Relaxed structures from a DFT study of these cases:
- an O vacancy near the interface of amorphous HfO2 on amorphous InGaZnO4
- an O vacancy with added 2 F near the interface of amorphous HfO2 on amorphous InGaZnO4

They can include metastable forms and reference structures, such as a clean host or a free molecule. Learned potentials proposed many of the starting structures, and made any amorphous part.

A periodic cell (F2Ga20Hf40In20O159Zn20), relaxed in r2SCAN:
261
Lattice="11 0 0 0 11 0 0 0 26.3517" pbc="T T T"
O 7.882 1.088 0.054
O 6.03 8.448 0.116
In 1.693 9.37 0.256
O 4.363 5.755 0.368
O 5.15 0.153 0.482
O 3.425 8.34 0.645
Ga 0.863 4.354 0.722
O 10.367 5.615 0.813
In 9.555 2.176 0.885
Zn 5.189 2.092 1.019
O 0.203 7.98 1.155
O 7.168 5.471 1.645
Zn 6.898 7.511 1.607
O 7.595 9.846 1.552
In 1.905 1.087 1.927
O 0.69 2.821 1.946
In 9.658 9.539 1.866
In 4.825 9.652 1.864
O 0.736 10.325 1.913
O 1.811 5.388 2.006
Zn 7.237 0.662 2.089
Ga 8.993 5.562 2.146
In 3.623 6.636 2.097
O 3.629 2.259 2.25
O 6.605 2.488 2.33
O 8.721 7.481 2.273
Ga 0.672 6.822 2.538
O 9.231 3.729 2.568
O 9.224 0.951 2.672
O 5.274 7.814 2.805
Zn 6.229 4.259 2.915
O 3.209 10.551 2.895
Zn 3.042 3.894 3.049
O 2.053 7.86 3.138
O 4.593 5.089 3.399
O 5.822 10.956 3.446
O 10.412 5.984 3.615
Ga 1.677 9.643 3.598
In 0.07 3.883 3.741
Zn 4.258 1.126 3.835
Zn 8.23 2.487 3.792
O 10.146 9.285 3.932
O 1.21 0.576 4.179
O 7.545 5.952 4.535
In 8.956 7.594 4.514
In 10.146 0.347 4.57
O 1.897 4.06 4.607
In 5.574 6.966 4.711
Ga 6.791 10.314 4.846
O 6.975 3.24 5.032
O 7.078 8.546 4.997
O 10.18 2.642 5.149
O 8.183 0.553 5.246
O 3.499 6.552 5.193
O 4.022 2.472 5.293
O 1.783 9.231 5.497
F 3.768 10.899 5.739
In 3.573 4.512 5.793
Ga 7.267 4.787 5.935
Zn 5.658 2.178 6.081
In 1.783 0.386 6.187
Ga 2.806 7.858 6.212
O 6.088 0.036 6.415
O 5.576 5.419 6.413
O 9.795 7.447 6.471
O 10.784 10.725 6.564
O 4.555 8.37 6.783
Zn 0.195 8.755 6.822
Ga 10.654 3.036 6.881
Ga 7.814 0.861 7.082
Ga 4.745 10.104 7.308
O 8.339 4.834 7.431
O 1.045 1.879 7.531
O 0.077 4.72 7.507
Ga 9.742 6.038 7.601
O 1.672 7.442 7.579
O 6.6 2.17 7.742
Zn 5.441 6.872 7.733
O 9.283 2.11 7.763
O 3.116 4.349 7.903
F 2.888 10.479 7.985
Zn 1.686 5.67 8.296
O 8.453 10.605 8.259
In 10.409 0.445 8.583
O 7.111 7.233 8.647
Zn 2.222 2.743 8.751
O 0.361 9.511 8.849
O 5.54 10.287 8.942
In 7.9 3.332 8.953
In 7.369 9.17 9.214
O 4.571 6.157 9.34
Zn 5.646 1.193 9.401
O 4.103 2.411 9.366
O 10.118 6.673 9.373
Ga 4.449 4.261 9.5
Ga 2.027 9.537 9.765
O 3.625 8.691 10.02
O 6.286 4.34 10.078
Ga 10.568 8.359 10.082
O 7.25 1.789 10.336
O 2.057 5.746 10.262
O 2.053 0.146 10.547
O 10.06 1.002 10.569
O 1.549 2.787 10.605
O 9.096 3.89 10.552
In 6.449 6.514 10.552
Ga 3.365 6.966 10.587
O 9.028 9.136 10.706
Ga 9.668 5.601 10.825
O 1.161 8.284 11.034
O 6.386 8.705 11.057
Ga 4.834 9.748 11.109
O 5.062 0.552 11.279
In 3.321 1.671 11.315
In 8.287 0.391 11.436
O 3.754 4.003 11.518
Ga 1.756 4.371 11.5
Zn 0.556 0.448 11.67
Zn 6.76 3.107 11.748
O 8.241 6.387 11.654
O 0.002 5.009 11.934
O 4.696 6.673 11.931
In 9.824 3.075 12.384
In 8.661 8.452 12.746
O 10.906 9.876 12.71
Ga 4.518 5.072 12.797
O 4.145 9.286 12.775
O 8.024 2.035 12.933
Ga 0.976 8.361 12.979
O 6.196 4.346 13.138
O 0.034 1.631 13.21
O 7.929 10.425 13.206
O 2.874 1.054 13.287
O 10.41 7.334 13.31
O 1.652 3.973 13.414
O 1.993 6.754 13.361
Zn 5.521 8.147 13.414
Zn 7.762 5.679 13.61
O 7.215 7.517 13.835
O 9.458 4.516 13.941
Hf 0.296 5.617 14.049
Zn 3.371 10.324 14.153
Zn 10.499 10.866 14.203
Hf 1.71 2.223 14.387
O 4.208 5.443 14.583
Hf 7.582 0.938 14.739
O 1.823 8.891 14.703
O 5.835 2.245 15.149
Hf 2.975 7.134 15.177
O 4.724 8.135 15.278
Hf 5.604 4.208 15.41
O 9.166 10.978 15.546
O 0.885 0.376 15.574
O 7.306 5.157 15.561
O 8.684 2.409 15.747
O 3.155 2.711 15.803
O 0.405 2.892 15.814
O 1.692 5.611 15.775
O 10.251 6.032 15.814
O 6.225 10.83 15.802
O 3.542 10.672 16.046
Hf 9.131 4.364 16.134
Hf 4.64 1.247 16.543
Hf 10.276 1.332 16.696
Hf 5.783 9.045 16.741
Hf 1.296 9.706 16.727
O 7.483 8.095 16.924
O 2.373 7.839 17.067
O 10.78 8.265 17.111
Hf 1.847 3.41 17.38
O 5.399 4.35 17.355
Hf 0.587 6.406 17.378
O 10.854 4.313 17.594
O 10.51 10.625 17.849
O 8.274 4.708 17.919
O 5.047 7.434 17.918
O 5.898 1.516 18.074
Hf 9.026 8.809 18.12
Hf 6.71 6.159 18.182
O 1.026 1.897 18.349
O 9.328 2.009 18.344
O 3.479 2.318 18.269
O 2.293 10.26 18.313
O 2.093 5.185 18.5
O 5.113 9.954 18.52
O 7.966 10.441 18.61
Hf 3.543 8.525 19.007
Hf 5.223 3.257 19.168
O 8.097 7.248 19.194
Hf 9.798 3.842 19.278
O 10.579 6.147 19.262
Hf 2.548 0.862 19.637
Hf 9.63 0.451 19.661
O 5.811 5.355 19.723
O 1.663 7.813 19.667
Hf 6.304 0.27 19.768
O 9.972 8.937 19.967
O 6.841 2.574 20.191
Hf 1.373 5.801 20.329
O 4.553 1.3 20.363
O 8.603 4.841 20.499
O 0.51 0.217 20.56
O 0.438 4.04 20.636
O 2.982 9.977 20.599
O 4.25 7.644 20.661
O 9.678 2.26 20.774
O 4.144 3.864 20.776
Hf 9.252 6.746 20.878
O 8.087 0.221 20.963
Hf 0.784 9.163 21.018
O 2.254 2.029 21.322
O 5.975 9.944 21.452
Hf 4.66 5.756 21.589
O 0.154 7.043 21.712
Hf 7.561 3.595 21.761
Hf 0.373 2.281 21.866
O 7.915 7.859 21.866
O 2.53 5.957 21.951
Hf 4.118 2.361 22.3
O 6.497 5.237 22.283
Hf 4.166 9.266 22.25
Hf 7.885 9.808 22.413
O 2.059 8.724 22.584
O 10.072 9.59 22.552
O 4.021 0.27 22.831
O 8.94 5.62 22.826
O 6.154 2.466 22.878
O 5.073 7.426 23.079
O 4.131 4.32 23.189
O 8.722 2.903 23.276
O 0.596 0.848 23.434
Hf 1.523 6.986 23.42
O 0.415 3.444 23.495
Hf 7.256 6.746 23.552
O 8.505 0.131 24.022
O 7.237 8.787 24.126
O 3.24 2.154 24.277
Hf 9.678 4.46 24.354
Hf 10.393 10.444 24.369
O 3.954 9.314 24.483
O 6.108 0.336 24.577
Hf 7.304 2.025 24.582
O 0.09 6.062 24.565
O 2.947 6.383 24.666
Hf 4.113 0.282 24.87
O 5.898 5.885 24.866
O 0.603 8.67 24.894
Hf 1.19 2.092 24.989
Hf 3.971 4.382 25.151
O 8.51 6.391 25.216
Hf 4.583 7.468 25.28
O 8.208 3.653 25.598
O 5.532 3.104 25.727
Hf 7.26 10.056 25.805
O 10.798 0.813 25.91
O 10.733 3.358 25.895
Hf 10.165 7.301 25.861
O 9.29 9.277 25.926
O 2.241 3.724 25.997
O 2.374 0.43 26.13
Zn 6.79 4.827 26.234

A periodic cell (F2Ga20Hf40In20O159Zn20, charge +1, net moment 1 μB), relaxed in r2SCAN:
261
Lattice="11 0 0 0 11 0 0 0 26.3517" pbc="T T T"
O 7.888 1.026 0.025
O 6.055 8.391 0.07
In 1.719 9.313 0.226
O 5.18 0.085 0.444
O 4.386 5.7 0.409
O 3.431 8.257 0.65
Ga 0.854 4.356 0.71
O 10.344 5.585 0.843
In 9.514 2.169 0.884
Zn 5.211 2.027 0.977
O 0.211 7.948 1.116
O 7.623 9.765 1.505
Zn 6.975 7.501 1.569
O 7.168 5.428 1.676
In 4.829 9.563 1.793
In 9.688 9.556 1.844
O 0.73 10.292 1.825
In 1.862 1.047 1.88
Zn 7.251 0.589 2.019
O 0.76 2.863 1.98
O 1.829 5.394 1.972
O 3.644 2.153 2.174
Ga 8.985 5.511 2.209
In 3.636 6.589 2.179
O 6.633 2.424 2.291
O 8.777 7.454 2.292
Ga 0.654 6.792 2.497
O 9.238 0.857 2.627
O 9.215 3.662 2.629
O 5.349 7.744 2.752
O 3.188 10.454 2.795
Zn 2.92 3.773 2.866
Zn 6.179 4.192 2.879
O 1.983 7.847 3.158
O 5.831 10.861 3.342
O 4.492 4.871 3.431
O 10.448 5.929 3.626
Ga 1.621 9.638 3.574
Zn 4.217 0.934 3.686
Zn 8.127 2.422 3.806
In 0.074 3.839 3.789
O 10.314 9.28 3.913
O 1.185 0.613 4.047
O 7.658 5.96 4.513
In 9.102 7.595 4.508
In 10.157 0.353 4.577
O 1.972 3.984 4.562
In 5.778 7.132 4.704
Ga 6.814 10.357 4.782
O 3.667 6.793 4.925
O 6.733 3.239 4.965
O 7.251 8.627 4.965
O 8.139 0.653 5.193
O 10.176 2.598 5.176
O 3.7 1.739 5.357
O 2.131 9.502 5.447
In 3.633 4.771 5.526
Ga 7.241 4.758 5.848
In 1.96 0.677 6.025
Zn 5.404 2.132 6.035
Ga 2.95 7.979 6.08
O 5.91 0.072 6.233
O 5.617 5.554 6.277
O 9.883 7.501 6.469
O 10.957 10.727 6.473
O 4.676 8.437 6.735
Zn 0.374 8.793 6.793
Ga 10.596 3.01 6.925
Ga 7.717 0.935 7.051
O 8.311 4.812 7.347
O 1.752 7.359 7.306
O 0.058 4.725 7.359
Ga 4.899 10.096 7.409
O 3.264 4.399 7.548
Ga 9.72 6.026 7.505
O 0.983 1.895 7.58
O 6.451 2.203 7.656
Zn 5.557 6.919 7.672
F 3.231 10.897 7.657
O 9.178 2.118 7.766
Zn 1.732 5.548 8.035
O 8.444 10.538 7.992
In 10.377 0.333 8.451
O 7.174 7.236 8.642
O 0.533 9.496 8.827
In 7.753 3.389 8.9
O 5.741 10.41 8.942
Zn 1.986 2.205 9.149
Ga 4.237 4.431 9.194
O 4.497 6.342 9.157
In 7.464 9.182 9.199
O 10.15 6.537 9.274
Zn 5.403 1.268 9.474
O 3.897 2.586 9.542
Ga 10.678 8.219 9.867
O 6.093 4.449 9.95
O 2.334 5.38 10.062
O 3.676 8.811 10.138
Ga 2.036 9.622 10.126
O 1.945 0.413 10.278
O 7.031 1.932 10.3
O 9.937 0.933 10.405
Ga 3.245 6.994 10.447
In 6.353 6.577 10.53
O 9.16 9.007 10.487
O 8.901 3.92 10.625
Ga 9.582 5.622 10.79
O 1.337 2.726 10.934
O 1.236 7.989 10.874
O 6.482 8.72 11.056
O 4.886 0.478 11.3
In 8.161 0.615 11.373
Ga 4.913 9.645 11.393
Zn 0.446 0.578 11.57
In 3.308 1.776 11.575
Ga 1.722 4.382 11.601
O 8.19 6.443 11.639
Zn 6.785 3.388 11.675
O 4.563 6.678 11.778
O 10.99 5.134 11.868
O 3.529 3.905 12.073
F 2.312 9.743 12.25
In 9.842 3.193 12.44
In 8.756 8.544 12.531
O 10.774 9.842 12.549
O 7.935 2.174 12.885
Ga 4.473 5.228 12.853
Ga 1.044 8.417 12.91
O 7.791 10.503 13.035
O 6.221 4.559 13.13
O 10.833 1.561 13.205
O 4.612 9.366 13.207
O 10.466 7.406 13.293
O 2.065 6.791 13.374
O 2.76 1.116 13.456
O 1.268 3.943 13.579
Zn 7.84 5.813 13.667
O 9.442 4.591 13.974
O 7.566 7.679 13.962
Hf 0.296 5.742 14.083
Zn 5.956 8.474 14.052
Zn 10.298 10.774 14.077
Zn 3.299 10.362 14.178
Hf 1.45 2.177 14.489
Hf 7.36 0.98 14.599
O 4.308 5.592 14.676
O 1.835 8.905 14.761
O 5.625 2.271 15.05
Hf 3.036 7.218 15.225
Hf 5.696 4.265 15.353
O 8.896 10.904 15.389
O 0.623 0.341 15.533
O 8.405 2.387 15.698
O 7.375 5.217 15.66
O 4.863 8.191 15.691
O 1.718 5.77 15.773
O 6.058 10.825 15.753
O 2.86 2.687 15.9
O 0.057 2.816 15.929
O 10.264 6.015 15.877
Hf 9.236 4.281 16.139
O 3.282 10.807 16.104
Hf 4.482 1.318 16.529
Hf 9.932 1.19 16.571
Hf 1.304 9.761 16.703
O 7.553 7.884 16.954
O 2.415 7.898 17.14
O 10.812 8.273 17.111
Hf 6.079 9.252 17.096
O 5.4 4.284 17.29
Hf 0.631 6.437 17.412
Hf 1.759 3.355 17.534
O 10.903 4.363 17.657
O 10.357 10.607 17.798
O 8.347 4.61 17.931
O 5.107 7.494 17.946
O 5.835 1.493 18.034
Hf 6.87 6.072 18.064
Hf 9.058 8.7 18.14
O 9.278 1.951 18.322
O 3.452 2.298 18.305
O 7.616 10.153 18.337
O 2.162 10.294 18.386
O 2.124 5.174 18.543
O 4.973 10.012 18.646
O 0.97 1.982 18.695
Hf 3.462 8.563 19.008
Hf 5.236 3.267 19.14
O 8.149 7.155 19.234
Hf 9.838 3.735 19.284
O 10.595 6.201 19.295
O 5.852 5.327 19.622
Hf 9.809 0.41 19.668
Hf 2.567 0.856 19.721
O 1.64 7.808 19.707
Hf 6.289 0.311 19.767
O 9.983 9.11 19.933
O 6.838 2.521 20.178
O 4.559 1.294 20.405
Hf 1.379 5.797 20.357
O 8.633 4.734 20.492
O 4.271 7.625 20.606
O 2.969 9.945 20.64
O 0.577 0.208 20.665
O 0.404 4.074 20.709
O 8.142 0.097 20.757
O 9.722 2.188 20.781
O 4.178 3.864 20.765
Hf 9.263 6.611 20.927
Hf 0.792 9.144 21.083
O 2.28 2.06 21.382
Hf 4.677 5.751 21.543
O 6.006 9.964 21.47
Hf 7.547 3.561 21.761
O 0.147 7.039 21.75
O 7.959 7.821 21.849
Hf 0.396 2.286 21.9
O 2.555 5.958 21.958
O 6.51 5.229 22.234
Hf 4.132 2.367 22.32
Hf 4.19 9.249 22.259
Hf 7.925 9.775 22.347
O 10.116 9.575 22.541
O 2.093 8.685 22.615
O 4.011 0.242 22.835
O 8.933 5.575 22.83
O 6.166 2.437 22.871
O 5.09 7.395 23.061
O 4.153 4.311 23.185
O 8.718 2.892 23.279
O 0.612 0.84 23.45
Hf 1.53 6.956 23.447
O 0.416 3.434 23.535
Hf 7.245 6.727 23.544
O 8.518 0.114 23.956
O 7.266 8.768 24.07
O 3.27 2.15 24.298
Hf 9.676 4.426 24.379
Hf 10.395 10.433 24.368
O 6.118 0.309 24.547
O 3.977 9.272 24.495
Hf 7.304 1.992 24.579
O 0.085 6.026 24.585
O 2.949 6.328 24.686
Hf 4.121 0.251 24.86
O 5.895 5.837 24.857
O 0.607 8.629 24.875
Hf 1.2 2.068 25.009
Hf 3.983 4.34 25.153
O 8.493 6.347 25.216
Hf 4.578 7.41 25.294
O 8.224 3.6 25.637
O 5.562 3.064 25.71
Hf 7.262 10.011 25.756
O 10.789 0.803 25.914
O 10.734 3.328 25.922
Hf 10.15 7.278 25.856
O 9.294 9.252 25.879
O 2.244 3.703 26.006
O 2.373 0.39 26.093
Zn 6.804 4.809 26.244

A periodic cell (F2Ga20Hf40In20O159Zn20, charge +1, net moment 1 μB), relaxed in r2SCAN:
261
Lattice="11 0 0 0 11 0 0 0 26.3517" pbc="T T T"
O 7.871 1.044 0.114
O 6.084 8.417 0.141
In 1.742 9.319 0.239
O 5.223 0.105 0.435
O 4.402 5.723 0.43
Ga 0.883 4.401 0.712
O 3.452 8.267 0.672
O 10.349 5.596 0.847
Zn 5.21 2.069 0.923
In 9.554 2.222 0.889
O 0.226 7.961 1.149
Zn 6.926 7.414 1.601
O 7.63 9.855 1.567
O 7.169 5.391 1.71
In 1.864 1.099 1.82
In 4.875 9.566 1.776
In 9.73 9.564 1.855
O 0.78 10.309 1.862
Zn 7.265 0.658 2.021
O 0.735 2.895 1.971
O 1.83 5.439 2.005
O 3.623 2.246 2.065
Ga 9.005 5.538 2.199
In 3.667 6.589 2.21
O 8.743 7.48 2.24
O 6.576 2.409 2.318
O 9.212 3.695 2.647
Ga 0.696 6.858 2.559
O 9.229 0.908 2.659
O 3.281 10.577 2.709
O 5.351 7.769 2.802
Zn 2.943 3.79 2.933
Zn 6.244 4.193 3.018
O 2.03 7.921 3.191
O 5.918 10.918 3.325
O 4.514 4.883 3.469
Zn 4.342 1.08 3.551
O 10.434 5.989 3.624
Ga 1.816 9.737 3.565
In 0.076 3.885 3.78
Zn 8.259 2.437 3.924
O 10.217 9.287 3.92
O 1.223 0.655 4.043
O 7.612 6 4.541
In 9.065 7.605 4.525
In 10.213 0.317 4.609
O 1.941 4.064 4.584
In 5.739 7.204 4.801
Ga 6.835 10.387 4.819
O 6.793 3.281 4.952
O 3.647 6.81 4.978
O 7.253 8.659 4.953
O 3.767 1.993 5.135
O 8.189 0.654 5.234
O 10.188 2.631 5.175
O 2.479 9.688 5.356
In 3.635 4.782 5.566
Ga 7.235 4.797 5.892
In 2.103 0.775 5.978
Zn 5.387 2.115 6.07
Ga 2.981 8.074 6.114
O 5.929 0.062 6.275
O 5.608 5.56 6.348
O 9.812 7.496 6.503
O 0.064 10.665 6.471
O 4.783 8.45 6.701
Ga 10.634 3.043 6.932
Zn 0.289 8.74 6.898
Ga 7.72 0.935 7.074
O 1.702 7.359 7.209
O 8.314 4.835 7.387
Ga 4.761 10.153 7.448
F 3.735 0.831 7.479
O 1.036 1.909 7.535
O 0.046 4.747 7.463
O 3.254 4.44 7.598
Ga 9.711 6.059 7.592
O 9.216 2.115 7.742
O 6.478 2.232 7.651
Zn 5.518 6.947 7.744
F 2.875 9.705 7.934
Zn 1.736 5.599 8.088
O 8.439 10.552 8.051
In 10.408 0.35 8.407
O 7.165 7.242 8.698
In 7.811 3.387 8.913
O 0.405 9.451 8.858
O 5.651 10.367 9.009
Zn 2.107 2.135 9.101
Ga 4.268 4.437 9.217
In 7.449 9.189 9.236
O 4.51 6.331 9.275
Zn 5.483 1.315 9.435
O 10.146 6.641 9.356
O 3.965 2.625 9.58
Ga 2.126 9.596 9.725
O 6.128 4.404 9.993
O 2.297 5.428 10.14
Ga 10.667 8.3 10.097
O 2.156 0.33 10.246
O 7.178 1.855 10.244
O 3.693 8.75 10.191
O 10.095 0.922 10.373
O 8.974 3.907 10.604
In 6.342 6.537 10.56
Ga 3.229 6.998 10.613
O 9.122 9.093 10.651
Ga 9.586 5.622 10.801
O 1.406 2.663 10.899
O 1.333 8.116 10.947
O 6.469 8.734 11.117
Ga 4.911 9.785 11.205
O 5.063 0.611 11.338
In 8.336 0.56 11.345
Zn 0.644 0.685 11.54
In 3.397 1.782 11.577
Ga 1.682 4.335 11.617
O 8.16 6.393 11.65
Zn 6.735 3.252 11.673
O 10.974 5.147 11.895
O 4.603 6.66 11.924
O 3.495 3.877 12.095
In 9.776 3.196 12.481
In 8.497 8.427 12.589
O 0.278 10.009 12.562
O 7.904 2.11 12.868
Ga 4.475 5.13 12.905
O 4.217 9.375 12.877
Ga 1.022 8.38 12.953
O 8.051 10.484 13.059
O 10.782 1.579 13.204
O 6.191 4.437 13.151
O 2.643 1.004 13.342
O 10.373 7.483 13.274
O 1.988 6.75 13.367
Zn 5.488 8.177 13.544
O 1.219 3.93 13.576
Zn 7.726 5.734 13.702
O 7.188 7.563 13.891
O 9.384 4.598 13.983
Zn 10.271 10.738 13.966
Hf 0.219 5.728 14.083
Zn 3.265 10.33 14.198
Hf 1.44 2.138 14.469
Hf 7.415 0.957 14.636
O 4.243 5.504 14.71
O 1.811 8.868 14.743
O 5.654 2.25 15.094
Hf 2.964 7.154 15.234
Hf 5.654 4.228 15.423
O 4.699 8.189 15.374
O 8.973 10.885 15.406
O 0.673 0.329 15.53
O 8.443 2.363 15.703
O 7.335 5.182 15.668
O 6.086 10.825 15.74
O 1.634 5.686 15.776
O 2.889 2.624 15.852
O 0.103 2.807 15.926
O 10.196 6.027 15.874
O 3.342 10.725 16.092
Hf 9.188 4.28 16.187
Hf 4.524 1.256 16.544
Hf 10.007 1.172 16.578
Hf 1.298 9.744 16.727
Hf 5.836 9.044 16.797
O 7.518 8.062 16.942
O 2.391 7.855 17.124
O 10.791 8.27 17.136
O 5.377 4.294 17.356
Hf 0.593 6.421 17.416
Hf 1.764 3.354 17.481
O 10.886 4.358 17.635
O 10.47 10.618 17.84
O 5.093 7.421 17.949
O 5.855 1.481 18.049
O 8.313 4.646 17.957
Hf 6.746 6.123 18.166
Hf 9.04 8.772 18.152
O 9.332 2.013 18.299
O 3.466 2.278 18.271
O 2.236 10.266 18.37
O 2.112 5.158 18.531
O 5.094 9.944 18.535
O 7.958 10.422 18.585
O 1.019 1.989 18.663
Hf 3.543 8.511 19.013
Hf 5.212 3.224 19.157
O 8.115 7.203 19.209
Hf 9.829 3.82 19.297
O 10.597 6.139 19.311
Hf 9.657 0.46 19.646
Hf 2.551 0.852 19.687
O 5.843 5.302 19.716
O 1.673 7.787 19.694
Hf 6.309 0.266 19.761
O 9.982 8.915 19.997
O 6.839 2.515 20.17
O 4.554 1.287 20.383
Hf 1.396 5.78 20.357
O 8.637 4.814 20.537
O 0.492 0.189 20.622
O 2.985 9.938 20.628
O 0.437 4.047 20.71
O 4.266 7.618 20.669
O 9.666 2.249 20.771
O 4.145 3.846 20.782
O 8.113 0.192 20.947
Hf 9.273 6.73 20.908
Hf 0.805 9.137 21.039
O 2.264 2.004 21.391
O 5.985 9.937 21.456
Hf 4.685 5.731 21.582
Hf 7.559 3.556 21.723
O 0.177 7.042 21.752
Hf 0.372 2.264 21.864
O 7.907 7.851 21.866
O 2.555 5.944 21.98
Hf 4.188 9.228 22.249
Hf 4.12 2.352 22.308
O 6.526 5.21 22.286
Hf 7.904 9.796 22.407
O 2.079 8.704 22.622
O 10.059 9.574 22.602
O 4.018 0.238 22.836
O 6.167 2.437 22.873
O 8.978 5.667 22.861
O 5.099 7.391 23.092
O 4.161 4.307 23.198
O 8.703 2.928 23.279
Hf 1.536 6.967 23.438
O 0.59 0.841 23.459
O 0.407 3.429 23.506
Hf 7.263 6.726 23.55
O 8.514 0.135 24.064
O 7.257 8.769 24.132
O 3.266 2.152 24.297
Hf 9.693 4.45 24.363
Hf 10.411 10.439 24.393
O 6.127 0.322 24.54
O 3.987 9.275 24.514
Hf 7.291 2.021 24.559
O 0.105 6.047 24.612
O 2.971 6.351 24.697
Hf 4.12 0.254 24.847
O 5.912 5.849 24.889
O 0.601 8.655 24.911
Hf 1.201 2.105 24.985
Hf 3.999 4.37 25.159
O 8.493 6.339 25.261
Hf 4.595 7.421 25.305
O 5.594 3.086 25.677
O 8.261 3.58 25.66
Hf 7.262 10.042 25.765
O 10.798 0.85 25.949
O 10.768 3.38 25.908
Hf 10.15 7.282 25.888
O 2.262 3.731 26.005
O 9.293 9.273 25.956
O 2.376 0.388 26.078
Zn 6.849 4.814 26.247
